Relaxed surfaces of SiH (P-3m1)

Miller indices refer to the conventional cell with roughly a = 3.9 Å, c = 5.0 Å. A slab's termination, or an adsorbate's site, needn't be the most stable one. Unless it was free, the lattice is the bulk crystal's, which may come from another functional.

A (0001) slab (6 H and 6 Si atoms), relaxed in r2SCAN+rVV10:
12
Lattice="3.8691 0 0 -1.9346 3.3508 0 0 0 27.4041" pbc="T T F"
H 1.935 1.117 6.857
Si 1.935 1.117 8.351
Si 0 2.234 9.068
H 0 2.234 10.559
H 1.935 1.117 11.854
Si 1.935 1.117 13.346
Si 0 2.234 14.058
H 0 2.234 15.55
H 1.935 1.117 16.845
Si 1.935 1.117 18.337
Si 0 2.234 19.053
H 0 2.234 20.547

A (0001) slab (10 H and 10 Si atoms), relaxed in r2SCAN+rVV10 with the first 8 atoms held:
20
Lattice="3.8691 0 0 -1.9346 3.3508 0 0 0 37.3881" pbc="T T F"
Si 0 2.234 14.06
H 0 2.234 15.552
H 1.935 1.117 16.844
Si 1.935 1.117 18.336
Si 0 2.234 19.052
H 0 2.234 20.544
H 1.935 1.117 21.836
Si 1.935 1.117 23.328
H 1.935 1.117 6.857
Si 1.935 1.117 8.351
Si 0 2.234 9.068
H 0 2.234 10.559
H 1.935 1.117 11.854
Si 1.935 1.117 13.346
Si 0 2.234 24.042
H 0 2.234 25.534
H 1.935 1.117 26.829
Si 1.935 1.117 28.321
Si 0 2.234 29.037
H 0 2.234 30.531
